Relaxed structures: Fm-3m VN(100) on Pmmn Cu3Al(001)

10 cells of VN(100) on 4 of Cu3Al(001), with [001] along [100]; the film is strained by +1.8% and −0.5% in the plane and −0.1% along its normal. The learned potential PET-MAD placed the film on the substrate, for up to three pairs of terminations. DFT then relaxed up to 6 Å on each side of the interface, with the rest of the substrate held and the rest of the film rigid, and the same atoms of each slab alone.

The interface (24 Al, 72 Cu, 60 N and 60 V atoms), relaxed in r2SCAN+rVV10:
216
Lattice="4.1751 0 0 0 20.3843 0 0 0 38.4" pbc="T T F"
Cu 2.086 1.264 7.141
Cu 2.086 3.83 7.14
Cu 2.086 6.36 7.141
Cu 2.086 8.926 7.14
Cu 2.086 11.456 7.141
Cu 2.086 14.022 7.14
Cu 2.086 16.552 7.141
Cu 2.086 19.118 7.14
Cu 0 -0.002 7.742
Al 4.174 2.549 7.662
Cu 0 5.094 7.742
Al 4.174 7.645 7.662
Cu 0 10.19 7.742
Al 4.174 12.741 7.662
Cu 0 15.286 7.742
Al 4.174 17.837 7.662
Al 2.089 0 9.284
Cu 2.088 2.547 9.298
Al 2.089 5.096 9.284
Cu 2.088 7.643 9.298
Al 2.089 10.192 9.284
Cu 2.088 12.739 9.298
Al 2.089 15.288 9.284
Cu 2.088 17.835 9.298
Cu 0 1.281 9.989
Cu 4.175 3.815 9.99
Cu 0 6.377 9.989
Cu 4.175 8.911 9.99
Cu 0 11.474 9.989
Cu 4.175 14.007 9.99
Cu 0 16.57 9.989
Cu 4.175 19.103 9.99
Cu 2.088 1.276 11.469
Cu 2.088 3.819 11.467
Cu 2.088 6.372 11.469
Cu 2.088 8.915 11.467
Cu 2.088 11.468 11.469
Cu 2.088 14.011 11.467
Cu 2.088 16.564 11.469
Cu 2.088 19.107 11.467
Cu 0 0 12.198
Al 0 2.548 12.21
Cu 0 5.096 12.198
Al 0 7.644 12.21
Cu 0 10.192 12.198
Al 0 12.74 12.21
Cu 0 15.288 12.198
Al 0 17.836 12.21
Al 2.088 0 13.664
Cu 2.088 2.548 13.676
Al 2.088 5.096 13.664
Cu 2.088 7.644 13.676
Al 2.088 10.192 13.664
Cu 2.088 12.74 13.676
Al 2.088 15.288 13.664
Cu 2.088 17.836 13.676
Cu 0.002 1.293 14.45
Cu 0.002 3.806 14.441
Cu 4.174 6.374 14.436
Cu 0 8.958 14.445
Cu 4.173 14.009 14.434
Cu 0.002 16.554 14.411
Cu 0.001 19.109 14.434
Cu 4.173 11.429 14.46
Cu 2.092 1.313 15.9
Cu 2.093 3.785 15.896
Cu 2.083 6.396 15.943
Cu 2.085 8.974 15.89
Cu 2.08 11.426 15.914
Cu 2.079 14 15.935
Cu 2.09 16.557 15.875
Cu 2.089 19.09 15.917
Cu 0.002 0.022 16.589
Cu 0.001 5.047 16.581
Al 4.166 7.726 16.581
Al 4.157 12.688 16.598
Cu 4.171 15.318 16.6
Al 0.005 17.788 16.637
Al 0.009 2.54 16.809
Cu 0 10.201 16.896
Al 2.095 0.022 18.048
Al 2.089 5.086 18.102
Cu 2.069 7.798 18.124
Cu 2.053 12.669 18.116
Al 2.074 15.283 18.185
Cu 2.099 17.777 18.206
Cu 2.103 2.563 18.393
Cu 4.173 6.398 18.554
Cu 4.152 14.023 18.62
Cu 0.014 19.087 18.648
Cu 0.006 1.152 18.949
Cu 0.006 3.922 18.985
Cu 4.142 8.816 18.999
Al 2.034 10.257 19.007
Cu 4.13 11.62 18.979
Cu 4.162 16.543 19.01
N 4.056 0.233 20.957
N 4.104 4.31 20.986
N 1.932 6.246 20.962
N 4.105 8.324 21.002
N 1.983 10.356 21.005
N 4.085 12.401 20.957
V 2.069 12.67 21.045
N 1.881 14.576 20.991
N 4.055 16.515 21.029
N 1.922 18.538 21.009
V 2.029 0.122 21.093
N 1.972 2.252 21.107
V 2.068 4.3 21.131
V 2.073 8.154 21.108
V 1.999 16.541 21.14
V 4.003 2.364 21.207
V 3.96 6.312 21.186
V 3.971 10.287 21.205
V 3.897 14.504 21.169
V 3.928 18.514 21.173
V 3.999 12.426 22.949
V 3.903 0.127 22.977
V 2.038 6.263 23.025
V 3.954 8.447 23.05
V 2.138 10.346 23.009
N 1.97 12.409 23.045
V 2.082 14.461 23.023
V 2.147 18.684 23.004
N 1.876 0.254 23.077
V 1.993 2.247 23.087
N 1.875 4.267 23.101
V 3.913 4.261 23.051
N 4.09 6.335 23.118
N 1.917 8.327 23.095
N 4.174 10.437 23.133
N 4.131 14.458 23.107
N 1.984 16.548 23.11
V 4.069 16.505 23.123
N 0.002 18.535 23.126
N 4.071 2.203 23.154
N 4.093 0.185 25.117
V 1.979 0.271 25.143
N 2.16 2.228 25.149
N 4.09 4.298 25.122
N 2.071 6.245 25.115
N 3.959 8.422 25.118
N 1.945 10.374 25.111
V 2.112 12.435 25.145
N 4.141 12.429 25.09
N 1.919 14.494 25.117
N 3.945 16.438 25.143
N 2.071 18.61 25.108
V 0.139 2.242 25.179
V 1.976 4.179 25.163
V 0.069 6.438 25.183
V 1.803 8.223 25.173
V 3.948 10.496 25.172
V 3.928 14.354 25.164
V 1.784 16.642 25.174
V 0.057 18.435 25.169
N 1.966 0.2 27.148
V 4.054 0.2 27.148
V 1.966 2.239 27.148
N 4.054 2.239 27.148
N 1.966 4.277 27.148
V 4.054 4.277 27.148
V 1.966 6.316 27.148
N 4.054 6.316 27.148
N 1.966 8.354 27.148
V 4.054 8.354 27.148
V 1.966 10.392 27.148
N 4.054 10.392 27.148
N 1.966 12.431 27.148
V 4.054 12.431 27.148
V 1.966 14.469 27.148
N 4.054 14.469 27.148
N 1.966 16.508 27.148
V 4.054 16.508 27.148
V 1.966 18.546 27.148
N 4.054 18.546 27.148
N 4.067 0.197 29.176
N 1.98 2.236 29.176
N 4.067 4.274 29.176
N 1.98 6.313 29.176
N 4.067 8.351 29.176
N 1.98 10.389 29.176
N 4.067 12.428 29.176
N 1.98 14.466 29.176
N 4.067 16.505 29.176
N 1.98 18.543 29.176
V 1.98 0.196 29.276
V 4.067 2.235 29.276
V 1.98 4.273 29.276
V 4.067 6.311 29.276
V 1.98 8.35 29.276
V 4.067 10.388 29.276
V 1.98 12.427 29.276
V 4.067 14.465 29.276
V 1.98 16.504 29.276
V 4.067 18.542 29.276
V 4.052 0.201 31.078
V 1.964 2.239 31.078
V 4.052 4.277 31.078
V 1.964 6.316 31.078
V 4.052 8.354 31.078
V 1.964 10.393 31.078
V 4.052 12.431 31.078
V 1.964 14.47 31.078
V 4.052 16.508 31.078
V 1.964 18.546 31.078
N 1.969 0.201 31.318
N 4.057 2.239 31.318
N 1.969 4.278 31.318
N 4.057 6.316 31.318
N 1.969 8.355 31.318
N 4.057 10.393 31.318
N 1.969 12.432 31.318
N 4.057 14.47 31.318
N 1.969 16.508 31.318
N 4.057 18.547 31.318

The strained slab of Fm-3m VN(100) alone (60 N and 60 V atoms), relaxed in r2SCAN+rVV10:
120
Lattice="4.1751 0 0 0 20.3843 0 0 0 24" pbc="T T F"
N 4.108 0.196 6.806
N 2.023 2.208 6.843
N 4.15 4.242 6.773
N 2.002 6.277 6.839
N 4.06 8.3 6.817
N 1.973 10.38 6.825
N 4.052 12.403 6.846
N 1.923 14.447 6.771
N 4.066 16.481 6.837
N 2.012 18.501 6.819
V 2.091 0.137 7.069
V 4.083 2.264 7.059
V 2.155 4.245 7.091
V 4.056 6.209 7.06
V 2.031 8.351 7.077
V 3.996 10.313 7.067
V 1.985 12.478 7.061
V 3.928 14.449 7.091
V 2.018 16.412 7.057
V 4.054 18.575 7.073
V 3.917 0.076 8.889
V 1.985 2.272 8.93
V 3.868 4.262 8.853
V 3.89 8.452 8.88
V 2.152 10.261 8.899
V 4.089 12.466 8.934
V 2.202 14.451 8.856
V 4.062 16.408 8.946
N 2.011 16.511 8.949
V 2.149 18.634 8.888
N 1.886 0.238 8.96
N 4.063 2.19 8.962
N 1.831 4.25 8.998
V 1.982 6.226 8.954
N 4.042 6.321 8.954
N 1.856 8.266 8.985
N 0.005 10.434 8.958
N 2.011 12.383 8.964
N 0.065 14.441 8.999
N 0.014 18.456 8.982
N 4.13 0.145 10.974
V 2.021 0.167 11.022
N 2.157 2.154 10.98
N 4.064 4.269 10.964
N 2.057 6.21 10.999
N 3.934 8.356 10.96
N 1.933 10.339 10.979
V 4.047 10.359 11.016
N 3.91 12.348 10.983
N 2.011 14.469 10.962
N 4.024 16.412 10.997
V 1.866 16.593 11.046
N 2.145 18.553 10.962
V 0.138 2.234 11.067
V 1.931 4.111 11.058
V 0.045 6.393 11.05
V 1.774 8.211 11.059
V 1.755 12.439 11.059
V 4.148 14.307 11.056
V 0.133 18.418 11.069
N 1.98 0.161 13.014
V 4.068 0.161 13.014
V 1.98 2.199 13.014
N 4.068 2.199 13.014
N 1.98 4.238 13.014
V 4.068 4.238 13.014
V 1.98 6.276 13.014
N 4.068 6.276 13.014
N 1.98 8.315 13.014
V 4.068 8.315 13.014
V 1.98 10.353 13.014
N 4.068 10.353 13.014
N 1.98 12.391 13.014
V 4.068 12.391 13.014
V 1.98 14.43 13.014
N 4.068 14.43 13.014
N 1.98 16.468 13.014
V 4.068 16.468 13.014
V 1.98 18.507 13.014
N 4.068 18.507 13.014
N 4.081 0.158 15.042
N 1.994 2.196 15.042
N 4.081 4.235 15.042
N 1.994 6.273 15.042
N 4.081 8.312 15.042
N 1.994 10.35 15.042
N 4.081 12.389 15.042
N 1.994 14.427 15.042
N 4.081 16.465 15.042
N 1.994 18.504 15.042
V 1.994 0.157 15.142
V 4.081 2.195 15.142
V 1.994 4.234 15.142
V 4.081 6.272 15.142
V 1.994 8.311 15.142
V 4.081 10.349 15.142
V 1.994 12.387 15.142
V 4.081 14.426 15.142
V 1.994 16.464 15.142
V 4.081 18.503 15.142
V 4.066 0.161 16.944
V 1.978 2.2 16.944
V 4.066 4.238 16.944
V 1.978 6.276 16.944
V 4.066 8.315 16.944
V 1.978 10.353 16.944
V 4.066 12.392 16.944
V 1.978 14.43 16.944
V 4.066 16.469 16.944
V 1.978 18.507 16.944
N 1.983 0.162 17.184
N 4.071 2.2 17.184
N 1.983 4.238 17.184
N 4.071 6.277 17.184
N 1.983 8.315 17.184
N 4.071 10.354 17.184
N 1.983 12.392 17.184
N 4.071 14.431 17.184
N 1.983 16.469 17.184
N 4.071 18.508 17.184

The interface (24 Al, 72 Cu, 60 N and 60 V atoms), relaxed in r2SCAN+rVV10:
216
Lattice="4.1751 0 0 0 20.3843 0 0 0 38.4" pbc="T T F"
Al 2.087 5.094 7.147
Al 2.087 10.19 7.147
Al 2.087 15.286 7.147
Al 2.087 20.382 7.147
Cu 2.089 2.546 7.193
Cu 2.089 7.642 7.193
Cu 2.089 12.738 7.193
Cu 2.089 17.834 7.193
Cu 0 1.275 7.793
Cu 0.001 3.814 7.794
Cu 0 6.371 7.793
Cu 0.001 8.91 7.794
Cu 0 11.467 7.793
Cu 0.001 14.006 7.794
Cu 0 16.564 7.793
Cu 0.001 19.102 7.794
Cu 2.086 1.273 9.339
Cu 2.088 3.821 9.339
Cu 2.086 6.369 9.339
Cu 2.088 8.917 9.339
Cu 2.086 11.465 9.339
Cu 2.088 14.013 9.339
Cu 2.086 16.561 9.339
Cu 2.088 19.109 9.339
Cu 0 -0.001 10.025
Al 4.175 2.548 10.048
Cu 0 5.095 10.025
Al 4.175 7.644 10.048
Cu 0 10.191 10.025
Al 4.175 12.74 10.048
Cu 0 15.287 10.025
Al 4.175 17.836 10.048
Al 2.087 0 11.533
Cu 2.088 2.546 11.53
Al 2.087 5.096 11.533
Cu 2.088 7.643 11.53
Al 2.087 10.192 11.533
Cu 2.088 12.739 11.53
Al 2.087 15.288 11.533
Cu 2.088 17.835 11.53
Cu 0 1.27 12.264
Cu 0 3.826 12.264
Cu 0 6.366 12.264
Cu 0 8.922 12.264
Cu 0 11.462 12.264
Cu 0 14.019 12.264
Cu 0 16.558 12.264
Cu 0 19.115 12.264
Cu 2.088 1.278 13.714
Cu 2.088 3.818 13.714
Cu 2.088 6.374 13.714
Cu 2.088 8.914 13.714
Cu 2.088 11.471 13.714
Cu 2.088 14.01 13.714
Cu 2.088 16.567 13.714
Cu 2.088 19.106 13.714
Al 0.004 2.548 14.44
Cu 0.007 5.105 14.471
Al 0 7.67 14.498
Cu 4.165 10.183 14.47
Al 4.169 12.739 14.495
Cu 4.166 15.297 14.469
Al 0.001 17.811 14.496
Cu 0.007 20.376 14.47
Cu 2.096 2.548 15.933
Al 2.108 0 15.986
Al 2.107 5.096 15.988
Cu 2.089 7.661 15.989
Al 2.062 10.152 15.952
Cu 2.068 12.739 16.016
Al 2.064 15.328 15.953
Cu 2.091 17.818 15.986
Cu 0.016 1.315 16.646
Cu 0.016 3.78 16.647
Cu 0.027 6.404 16.671
Cu 4.147 11.404 16.669
Cu 4.152 14.074 16.665
Cu 0.031 19.078 16.669
Cu 4.146 8.913 16.843
Cu 4.148 16.569 16.841
Cu 2.135 1.327 18.229
Cu 2.138 3.769 18.228
Cu 2.134 6.377 18.193
Cu 2.018 11.398 18.18
Cu 2.025 14.082 18.177
Cu 2.138 19.099 18.187
Cu 2.045 8.886 18.333
Cu 2.046 16.589 18.334
Cu 0.043 0.062 18.642
Cu 0.046 5.034 18.643
Al 4.022 12.743 18.661
Cu 4.143 10.203 19.027
Cu 4.151 15.272 19.011
Al 0.101 2.547 19.059
Al 0.016 7.463 19.057
Al 0.022 18.016 19.051
N 0.327 18.74 20.946
N 2.555 0.538 21.048
N 0.355 2.54 21.001
N 2.539 4.523 21.048
N 0.302 6.734 20.956
N 0.392 10.725 21.011
N 2.617 12.736 20.994
N 0.395 14.724 21.003
V 2.321 6.465 21.134
N 2.49 16.792 21.14
V 2.346 18.986 21.122
V 0.563 0.422 21.18
V 2.37 2.523 21.176
V 0.55 4.66 21.169
N 2.461 8.677 21.205
V 2.419 10.792 21.204
V 0.609 12.71 21.225
V 2.422 14.685 21.169
V 0.527 16.646 21.249
V 0.562 8.822 21.258
V 0.511 2.594 23.026
V 0.471 6.641 22.973
V 2.402 12.771 23.031
V 0.531 18.849 22.974
N 0.384 0.51 23.118
V 2.42 0.487 23.092
V 2.376 4.513 23.09
N 0.332 4.612 23.107
N 2.512 6.579 23.122
V 0.475 10.684 23.116
V 0.536 14.751 23.097
N 2.57 14.796 23.118
V 2.447 16.873 23.114
N 2.574 18.861 23.121
N 2.56 2.514 23.158
N 0.337 8.648 23.177
V 2.37 8.571 23.228
N 2.53 10.705 23.155
N 0.34 12.727 23.176
N 0.382 16.808 23.191
N 0.326 2.566 25.125
N 0.341 6.563 25.129
N 2.369 12.791 25.136
N 0.493 18.892 25.134
N 2.582 0.445 25.173
V 0.55 0.6 25.168
V 2.343 2.471 25.22
V 0.482 4.544 25.162
N 2.5 4.575 25.174
V 2.359 6.696 25.192
V 0.595 8.533 25.179
N 2.611 8.725 25.214
N 0.511 10.645 25.169
V 2.679 10.86 25.23
V 0.206 12.655 25.244
N 0.367 14.771 25.168
V 2.481 14.763 25.176
N 2.356 16.756 25.176
V 0.19 16.901 25.225
V 2.641 18.716 25.214
N 0.429 0.503 27.185
V 2.516 0.503 27.185
V 0.429 2.541 27.185
N 2.516 2.541 27.185
N 0.429 4.58 27.185
V 2.516 4.58 27.185
V 0.429 6.618 27.185
N 2.516 6.618 27.185
N 0.429 8.656 27.185
V 2.516 8.656 27.185
V 0.429 10.695 27.185
N 2.516 10.695 27.185
N 0.429 12.733 27.185
V 2.516 12.733 27.185
V 0.429 14.772 27.185
N 2.516 14.772 27.185
N 0.429 16.81 27.185
V 2.516 16.81 27.185
V 0.429 18.849 27.185
N 2.516 18.849 27.185
N 2.53 0.5 29.214
N 0.442 2.538 29.214
N 2.53 4.577 29.214
N 0.442 6.615 29.214
N 2.53 8.654 29.214
N 0.442 10.692 29.214
N 2.53 12.731 29.214
N 0.442 14.769 29.214
N 2.53 16.807 29.214
N 0.442 18.846 29.214
V 0.442 0.499 29.314
V 2.53 2.537 29.314
V 0.442 4.576 29.314
V 2.53 6.614 29.314
V 0.442 8.653 29.314
V 2.53 10.691 29.314
V 0.442 12.729 29.314
V 2.53 14.768 29.314
V 0.442 16.806 29.314
V 2.53 18.845 29.314
V 2.514 0.503 31.116
V 0.427 2.542 31.116
V 2.514 4.58 31.116
V 0.427 6.618 31.116
V 2.514 8.657 31.116
V 0.427 10.695 31.116
V 2.514 12.734 31.116
V 0.427 14.772 31.116
V 2.514 16.811 31.116
V 0.427 18.849 31.116
N 0.432 0.504 31.356
N 2.519 2.542 31.356
N 0.432 4.58 31.356
N 2.519 6.619 31.356
N 0.432 8.657 31.356
N 2.519 10.696 31.356
N 0.432 12.734 31.356
N 2.519 14.773 31.356
N 0.432 16.811 31.356
N 2.519 18.849 31.356
